Relaxed structures: Y2Mn3FeSi4

Shear strain was applied to Y2Mn3FeSi4 between [001] and [110]. The strain is the decrease of the right angle between them, in hundredths of a radian. Only the atoms relaxed in the strained cells.

Y2Mn3FeSi4 (P-4m2), +1.5% shear strain between [001] and [110], spin-polarized, relaxed in PBEsol (VASP):
{"group": "C2", "cell": {"a": 5.436, "b": 5.436, "c": 10.139, "beta": 90.86}, "sites": [["Fe", "2b", 0, 0.997, 0.5], ["Mn", "2a", 0, 0.0018, 0], ["Mn", "2a", 0, 0.4981, 0], ["Mn", "2b", 0, 0.5033, 0.5], ["Si", "4c", 0.2488, 0.2499, 0.6256], ["Si", "4c", 0.2499, 0.2499, 0.8693], ["Y", "4c", 0.2496, 0.7501, 0.7477]]}

Y2Mn3FeSi4 (P-4m2), +3% shear strain between [001] and [110], spin-polarized, relaxed in PBEsol (VASP):
{"group": "C2", "cell": {"a": 5.437, "b": 5.436, "c": 10.14, "beta": 91.72}, "sites": [["Fe", "2b", 0, 0.9941, 0.5], ["Mn", "2a", 0, 0.0036, 0], ["Mn", "2a", 0, 0.4961, 0], ["Mn", "2b", 0, 0.5064, 0.5], ["Si", "4c", 0.2477, 0.2498, 0.6255], ["Si", "4c", 0.2499, 0.2498, 0.8694], ["Y", "4c", 0.2493, 0.7502, 0.7477]]}

Y2Mn3FeSi4 (P-4m2), +4.5% shear strain between [001] and [110], spin-polarized, relaxed in PBEsol (VASP):
{"group": "C2", "cell": {"a": 5.437, "b": 5.436, "c": 10.142, "beta": 92.58}, "sites": [["Fe", "2b", 0, 0.9913, 0.5], ["Mn", "2a", 0, 0.0054, 0], ["Mn", "2a", 0, 0.4942, 0], ["Mn", "2b", 0, 0.5096, 0.5], ["Si", "4c", 0.2466, 0.2497, 0.6255], ["Si", "4c", 0.2498, 0.2497, 0.8694], ["Y", "4c", 0.249, 0.7503, 0.7477]]}
